Relaxed crystal structures

Ba4InSn3 (Pmm2), relaxed in r2SCAN:
{"group": "Pmm2", "cell": {"a": 4.762, "b": 5.31, "c": 12.828}, "sites": [["Ba", "1a", 0, 0, 0], ["Ba", "1b", 0, 0.5, 0.4953], ["Ba", "1c", 0.5, 0, 0.2699], ["Ba", "1d", 0.5, 0.5, 0.7707], ["In", "1a", 0, 0, 0.7033], ["Sn", "1b", 0, 0.5, 0.2046], ["Sn", "1c", 0.5, 0, 0.5619], ["Sn", "1d", 0.5, 0.5, 0.0635]]}

BaInSn (P3m1), relaxed in r2SCAN:
{"group": "P3m1", "cell": {"a": 4.837, "c": 5.272}, "sites": [["Ba", "1a", 0, 0, 0], ["In", "1b", "1/3", "2/3", 0.5703], ["Sn", "1c", "2/3", "1/3", 0.4364]]}

BaIn3Sn (I4mm), relaxed in r2SCAN:
{"group": "I4mm", "cell": {"a": 5.219, "c": 11.445}, "sites": [["Ba", "2a", 0, 0, 0], ["In", "4b", 0, 0.5, 0.252], ["In", "2a", 0, 0, 0.6319], ["Sn", "2a", 0, 0, 0.3829]]}

BaIn4Sn (P6/mmm), relaxed in r2SCAN:
{"group": "P6/mmm", "cell": {"a": 5.224, "c": 7.537}, "sites": [["Ba", "1a", 0, 0, 0], ["Sn", "1b", 0, 0, 0.5], ["In", "4h", "1/3", "2/3", 0.2903]]}

BaInSn (P-6m2), relaxed in r2SCAN:
{"group": "P-6m2", "cell": {"a": 4.851, "c": 10.407}, "sites": [["Ba", "1a", 0, 0, 0], ["Ba", "1b", 0, 0, 0.5], ["In", "2h", "1/3", "2/3", 0.2027], ["Sn", "2i", "2/3", "1/3", 0.2787]]}
